Relaxed structures from a DFT study of Ge on Ga's site at the prismatic stacking fault on (11-20) in GaN (P63mc)

They can include metastable forms and reference structures, such as a clean host or a free molecule. Learned potentials proposed many of the starting structures, and made any amorphous part.

A guest at one site (Ga119GeN120, charge +1), relaxed in r2SCAN:
240
Lattice="10.3685 0 0 0 11.0286 0 -2.5921 0 24.0629" pbc="T T T"
Ge -0.008 0.92 0.731
N 3.229 0.919 0.732
Ga 5.185 0.92 0.732
N 8.472 0.919 0.731
N 0.632 4.598 0.731
Ga 2.588 4.598 0.732
N 5.811 4.595 0.732
Ga 7.761 4.6 0.731
Ga -0.012 6.44 0.731
N 3.222 6.433 0.731
Ga 5.176 6.436 0.732
N 8.406 6.434 0.731
Ga 2.606 10.114 0.732
N 5.825 10.115 0.732
Ga 7.769 10.088 0.731
N 0.611 10.173 0.732
N 0.611 1.807 2.268
Ga 2.607 1.836 2.322
N 5.826 1.835 2.318
Ga 7.77 1.849 2.344
Ga -0.017 3.695 2.318
N 3.218 3.671 2.322
Ga 5.178 3.678 2.325
N 8.407 3.677 2.32
Ga 7.765 7.348 2.327
N 0.632 7.364 2.315
Ga 2.588 7.351 2.324
N 5.814 7.354 2.322
Ga -0.017 9.187 2.345
N 3.218 9.195 2.318
Ga 5.178 9.19 2.327
N 8.407 9.193 2.324
Ga -0.016 0.903 3.931
N 3.219 0.923 3.908
Ga 5.179 0.917 3.92
N 8.408 0.919 3.912
N 0.633 4.585 3.903
Ga 2.589 4.597 3.92
N 5.815 4.593 3.912
Ga 7.767 4.6 3.922
Ga -0.006 6.433 3.916
N 3.223 6.435 3.911
Ga 5.177 6.433 3.919
N 8.41 6.435 3.912
N 0.634 10.108 3.913
Ga 2.589 10.109 3.922
N 5.812 10.109 3.914
Ga 7.762 10.107 3.924
N 0.634 1.836 5.49
Ga 2.59 1.844 5.512
N 5.816 1.835 5.504
Ga 7.768 1.844 5.516
Ga -0.008 3.676 5.511
N 3.226 3.68 5.506
Ga 5.179 3.675 5.513
N 8.409 3.68 5.505
N 0.634 7.346 5.502
N 5.818 7.348 5.506
Ga 2.588 7.354 5.512
Ga 7.771 7.354 5.513
Ga -0.006 9.182 5.516
N 3.225 9.193 5.505
Ga 5.179 9.185 5.515
N 8.41 9.193 5.505
Ga -0.006 0.907 7.095
N 3.226 0.927 7.094
Ga 5.178 0.907 7.099
N 8.413 0.927 7.095
N 0.635 4.586 7.093
Ga 2.587 4.608 7.099
N 5.82 4.587 7.097
Ga 7.77 4.608 7.1
Ga -0.006 6.421 7.098
N 3.228 6.442 7.097
Ga 5.178 6.422 7.099
N 8.412 6.442 7.097
N 0.636 10.102 7.095
Ga 2.587 10.121 7.099
N 5.82 10.102 7.097
Ga 7.77 10.121 7.1
N 0.648 1.833 8.674
N 5.832 1.833 8.679
Ga 2.592 1.858 8.699
Ga 7.776 1.857 8.7
Ga -0.001 3.658 8.698
N 3.24 3.681 8.679
Ga 5.184 3.658 8.699
N 8.424 3.681 8.679
N 0.648 7.347 8.678
N 5.832 7.348 8.68
Ga 2.592 7.371 8.699
Ga 7.776 7.371 8.7
Ga -0.001 9.172 8.699
N 3.24 9.196 8.679
Ga 5.184 9.171 8.7
N 8.424 9.196 8.679
Ga 0.008 0.934 10.244
Ga 5.192 0.934 10.247
N 3.25 0.975 10.247
N 8.435 0.975 10.247
N 0.658 4.539 10.246
N 5.842 4.539 10.248
Ga 2.6 4.581 10.247
Ga 7.784 4.581 10.247
Ga 0.007 6.448 10.246
Ga 5.192 6.448 10.247
N 3.25 6.489 10.247
N 8.434 6.489 10.248
N 0.658 10.055 10.247
Ga 2.6 10.095 10.246
N 5.842 10.054 10.248
Ga 7.784 10.095 10.247
Ga 2.6 0.935 12.098
Ga 7.785 0.934 12.099
N 0.658 0.977 12.092
N 5.843 0.976 12.094
N 3.251 4.539 12.093
N 8.435 4.539 12.094
Ga 0.008 4.581 12.098
Ga 5.192 4.581 12.099
Ga 2.6 6.448 12.098
Ga 7.785 6.448 12.099
N 0.658 6.49 12.093
N 5.843 6.49 12.094
Ga 0.008 10.096 12.098
N 3.251 10.054 12.093
Ga 5.193 10.096 12.099
N 8.435 10.054 12.094
Ga 0.001 1.858 13.645
Ga 5.186 1.857 13.646
Ga 2.593 3.658 13.646
Ga 7.778 3.658 13.646
Ga 0.001 7.372 13.645
Ga 5.186 7.372 13.646
Ga 2.593 9.172 13.645
Ga 7.778 9.172 13.646
N 3.242 1.834 13.662
N 8.426 1.834 13.664
N 0.649 3.682 13.662
N 5.834 3.681 13.662
N 3.241 7.348 13.662
N 8.426 7.348 13.662
N 0.649 9.196 13.661
N 5.834 9.196 13.662
N 0.638 0.928 15.245
Ga 2.589 0.908 15.246
N 5.823 0.928 15.245
Ga 7.773 0.908 15.248
Ga -0.003 4.608 15.246
N 3.23 4.587 15.244
Ga 5.181 4.608 15.246
N 8.414 4.587 15.246
N 0.638 6.442 15.244
Ga 2.589 6.422 15.246
N 5.822 6.442 15.244
Ga 7.773 6.422 15.247
Ga -0.003 10.122 15.246
N 3.23 10.102 15.244
Ga 5.181 10.122 15.246
N 8.414 10.102 15.245
Ga -0.001 1.842 16.832
N 3.229 1.835 16.837
Ga 5.183 1.842 16.832
N 8.414 1.835 16.841
N 0.637 3.68 16.836
Ga 2.591 3.673 16.832
N 5.821 3.68 16.836
Ga 7.774 3.674 16.833
N 3.229 7.35 16.836
N 8.413 7.349 16.838
Ga -0.001 7.356 16.832
Ga 5.182 7.356 16.832
N 0.637 9.194 16.836
Ga 2.591 9.187 16.831
N 5.822 9.194 16.836
Ga 7.775 9.188 16.832
N 0.634 0.921 18.432
Ga 2.588 0.917 18.423
N 5.821 0.921 18.431
Ga 7.773 0.918 18.427
N -1.957 4.593 18.433
Ga -0.003 4.598 18.422
N 3.228 4.594 18.429
Ga 5.18 4.598 18.422
N 0.636 6.435 18.429
Ga 2.589 6.432 18.423
N 5.82 6.435 18.43
Ga 7.773 6.431 18.424
N -1.957 10.109 18.432
Ga -0.003 10.111 18.423
N 3.227 10.109 18.429
Ga 5.18 10.111 18.422
N -1.958 1.839 20.037
Ga -0.002 1.841 20.014
N 3.224 1.838 20.023
Ga 5.176 1.841 20.01
N 0.634 3.678 20.021
Ga 2.587 3.677 20.014
N 5.817 3.677 20.022
Ga 7.768 3.678 20.016
N -1.958 7.348 20.025
Ga -0.004 7.352 20.014
N 3.226 7.351 20.021
Ga 5.179 7.352 20.014
N 0.633 9.191 20.022
Ga 2.587 9.188 20.012
N 5.818 9.191 20.022
Ga 7.771 9.185 20.01
N 0.627 0.921 21.618
Ga 2.587 0.918 21.606
N 5.816 0.917 21.613
Ga 7.76 0.904 21.595
N -1.959 4.586 21.623
Ga -0.003 4.596 21.606
N 3.223 4.595 21.614
Ga 5.175 4.599 21.603
N 0.63 6.433 21.615
Ga 2.585 6.434 21.607
N 5.818 6.434 21.614
Ga 7.77 6.434 21.61
N -1.958 10.109 21.613
Ga -0.003 10.108 21.604
N 3.22 10.11 21.612
Ga 5.17 10.106 21.602
Ga 0.015 1.836 23.204
N 3.233 1.836 23.208
Ga 5.177 1.849 23.182
N 0.626 3.671 23.205
Ga 2.586 3.679 23.201
N 5.815 3.677 23.206
Ga 7.759 3.695 23.208
Ga 5.173 7.348 23.199
N -1.96 7.364 23.211
Ga -0.004 7.351 23.202
N 3.221 7.355 23.204
N 0.626 9.194 23.208
Ga 2.586 9.191 23.199
N 5.815 9.192 23.202
Ga 7.759 9.188 23.181
N -1.981 1.807 23.258

A guest at one site (Ga119GeN120, charge +1), relaxed in r2SCAN:
240
Lattice="10.3685 0 0 0 11.0286 0 -2.5921 0 24.0629" pbc="T T T"
Ga -0.005 0.919 0.735
N 3.224 0.921 0.732
N 8.403 0.923 0.727
N 0.642 4.593 0.726
N 5.796 4.565 0.676
Ga 7.792 4.593 0.73
Ga -0.005 6.436 0.734
N 3.224 6.434 0.729
N 8.403 6.428 0.73
Ga 5.168 6.453 0.727
N 0.63 10.112 0.731
Ga 2.581 10.106 0.735
N 5.817 10.121 0.724
Ga 7.773 10.108 0.733
Ga 5.168 0.916 0.754
Ga 2.586 4.606 0.753
N 0.629 1.838 2.323
Ga 2.579 1.835 2.333
N 5.819 1.838 2.322
Ga 7.774 1.837 2.33
Ga -0.004 3.675 2.329
N 3.225 3.675 2.322
Ga 5.169 3.661 2.34
N 8.405 3.679 2.317
N 5.818 7.343 2.312
N 0.631 7.352 2.321
Ga 2.583 7.356 2.331
Ga 7.774 7.353 2.329
Ga -0.007 9.191 2.328
N 3.227 9.191 2.321
Ga 5.179 9.191 2.325
N 8.407 9.191 2.32
Ga -0.005 0.916 3.923
N 3.227 0.92 3.913
Ga 5.179 0.912 3.925
N 8.41 0.92 3.913
N 0.633 4.594 3.912
Ga 2.584 4.599 3.925
N 5.819 4.596 3.898
Ga 7.775 4.599 3.921
Ga -0.005 6.434 3.921
N 3.225 6.435 3.912
Ga 5.177 6.435 3.919
N 8.41 6.436 3.913
N 0.634 10.107 3.913
Ga 2.587 10.11 3.921
N 5.819 10.105 3.91
Ga 7.773 10.11 3.92
N 0.636 1.835 5.507
Ga 2.589 1.841 5.513
N 5.82 1.835 5.504
Ga 7.774 1.841 5.512
Ga -0.003 3.673 5.513
N 3.229 3.68 5.505
Ga 5.182 3.673 5.509
N 8.411 3.68 5.504
N 0.636 7.349 5.507
N 5.82 7.348 5.503
Ga 2.589 7.357 5.514
Ga 7.774 7.356 5.513
Ga -0.003 9.187 5.513
N 3.228 9.194 5.507
Ga 5.181 9.186 5.512
N 8.412 9.194 5.507
Ga -0.004 0.907 7.099
N 3.23 0.928 7.098
Ga 5.18 0.907 7.098
N 8.414 0.928 7.098
N 0.637 4.587 7.097
Ga 2.588 4.608 7.099
N 5.822 4.587 7.093
Ga 7.773 4.608 7.098
Ga -0.004 6.422 7.098
N 3.229 6.442 7.098
Ga 5.18 6.422 7.097
N 8.414 6.442 7.098
N 0.637 10.102 7.098
Ga 2.588 10.122 7.099
N 5.821 10.102 7.096
Ga 7.772 10.122 7.098
N 0.649 1.834 8.681
N 5.833 1.834 8.68
Ga 2.593 1.857 8.699
Ga 7.777 1.857 8.698
Ga 0.001 3.658 8.699
N 3.241 3.682 8.68
Ga 5.185 3.658 8.697
N 8.425 3.682 8.679
N 0.649 7.348 8.681
N 5.833 7.348 8.679
Ga 2.593 7.372 8.699
Ga 7.777 7.372 8.699
Ga 0.001 9.172 8.699
N 3.241 9.196 8.681
Ga 5.185 9.172 8.698
N 8.425 9.196 8.68
Ga 0.008 0.934 10.246
Ga 5.193 0.934 10.245
N 3.251 0.976 10.249
N 8.435 0.975 10.248
N 0.659 4.539 10.249
N 5.843 4.54 10.247
Ga 2.601 4.581 10.246
Ga 7.785 4.581 10.245
Ga 0.008 6.448 10.246
Ga 5.193 6.449 10.245
N 3.251 6.489 10.249
N 8.435 6.489 10.248
N 0.659 10.054 10.249
Ga 2.6 10.095 10.246
N 5.843 10.054 10.248
Ga 7.785 10.095 10.245
Ga 2.6 0.934 12.098
Ga 7.785 0.934 12.097
N 0.659 0.975 12.095
N 5.843 0.976 12.094
N 3.251 4.54 12.096
N 8.435 4.54 12.094
Ga 0.008 4.581 12.098
Ga 5.193 4.581 12.097
Ga 2.6 6.449 12.098
Ga 7.785 6.448 12.097
N 0.659 6.489 12.095
N 5.843 6.489 12.094
Ga 0.008 10.095 12.098
N 3.251 10.054 12.095
Ga 5.193 10.095 12.097
N 8.435 10.054 12.094
Ga 0.001 1.857 13.644
Ga 5.185 1.857 13.644
Ga 2.593 3.658 13.647
Ga 7.777 3.658 13.644
Ga 0.001 7.372 13.644
Ga 5.185 7.372 13.644
Ga 2.593 9.172 13.645
Ga 7.777 9.172 13.644
N 3.241 1.834 13.664
N 8.425 1.834 13.662
N 0.649 3.681 13.663
N 5.833 3.682 13.663
N 3.241 7.348 13.664
N 8.425 7.348 13.663
N 0.649 9.196 13.663
N 5.833 9.196 13.662
N 0.637 0.928 15.245
Ga 2.588 0.907 15.245
N 5.821 0.928 15.245
Ga 7.772 0.907 15.244
Ga -0.004 4.608 15.245
Ga 5.181 4.608 15.245
N 8.414 4.587 15.246
N 0.637 6.442 15.246
Ga 2.588 6.422 15.246
N 5.821 6.442 15.245
Ga 7.772 6.422 15.245
Ga -0.004 10.122 15.245
N 3.229 10.102 15.247
Ga 5.18 10.122 15.245
N 8.414 10.102 15.245
N 3.229 4.587 15.251
Ga -0.003 1.841 16.83
N 3.228 1.836 16.839
Ga 5.182 1.841 16.831
N 8.412 1.835 16.836
N 0.637 3.68 16.838
Ga 2.59 3.673 16.834
N 5.819 3.68 16.839
Ga 7.773 3.673 16.831
N 3.228 7.348 16.84
N 8.412 7.349 16.836
Ga -0.004 7.357 16.83
Ga 5.182 7.357 16.83
N 0.636 9.194 16.837
Ga 2.589 9.187 16.831
N 5.82 9.194 16.836
Ga 7.774 9.187 16.83
N 0.634 0.92 18.43
Ga 2.587 0.913 18.418
N 5.818 0.92 18.43
Ga 7.771 0.916 18.42
N -1.96 4.594 18.431
Ga -0.008 4.599 18.418
N 3.227 4.596 18.446
Ga 5.183 4.6 18.422
N 0.633 6.435 18.431
Ga 2.585 6.434 18.424
N 5.818 6.436 18.43
Ga 7.772 6.434 18.422
N -1.958 10.108 18.43
Ga -0.005 10.11 18.422
N 3.227 10.105 18.433
Ga 5.181 10.11 18.423
N -1.963 1.838 20.021
Ga -0.013 1.835 20.01
N 3.227 1.838 20.021
Ga 5.182 1.837 20.013
N 0.633 3.675 20.022
Ga 2.577 3.661 20.003
N 5.812 3.679 20.026
Ga 7.772 3.675 20.014
N 3.226 7.343 20.031
N -1.961 7.352 20.022
Ga -0.009 7.356 20.012
Ga 5.182 7.353 20.014
N 0.635 9.191 20.022
Ga 2.587 9.191 20.019
N 5.815 9.191 20.023
Ga 7.77 9.191 20.015
N 0.632 0.921 21.611
Ga 2.576 0.916 21.589
N 5.811 0.923 21.616
Ga 7.771 0.919 21.608
N -1.95 4.593 21.617
Ga -0.006 4.606 21.59
Ga 5.2 4.593 21.613
N 0.631 6.434 21.614
N 5.811 6.428 21.613
Ga 7.771 6.436 21.609
Ga 2.576 6.453 21.617
N -1.962 10.112 21.612
Ga -0.011 10.106 21.608
N 3.225 10.121 21.619
Ga 5.181 10.108 21.61
N 3.204 4.565 21.667
N -1.95 1.844 23.203
Ga -0.006 1.817 23.203
Ga 5.199 1.842 23.203
N 3.204 1.901 23.203
N 0.697 3.677 23.203
Ge 2.585 3.677 23.203
N 5.822 3.677 23.203
Ga 7.778 3.677 23.203
N -1.965 7.353 23.203
Ga -0.015 7.357 23.203
N 3.225 7.356 23.203
Ga 5.181 7.355 23.203
N 0.63 9.191 23.203
Ga 2.581 9.198 23.203
N 5.815 9.19 23.203
Ga 7.769 9.193 23.203
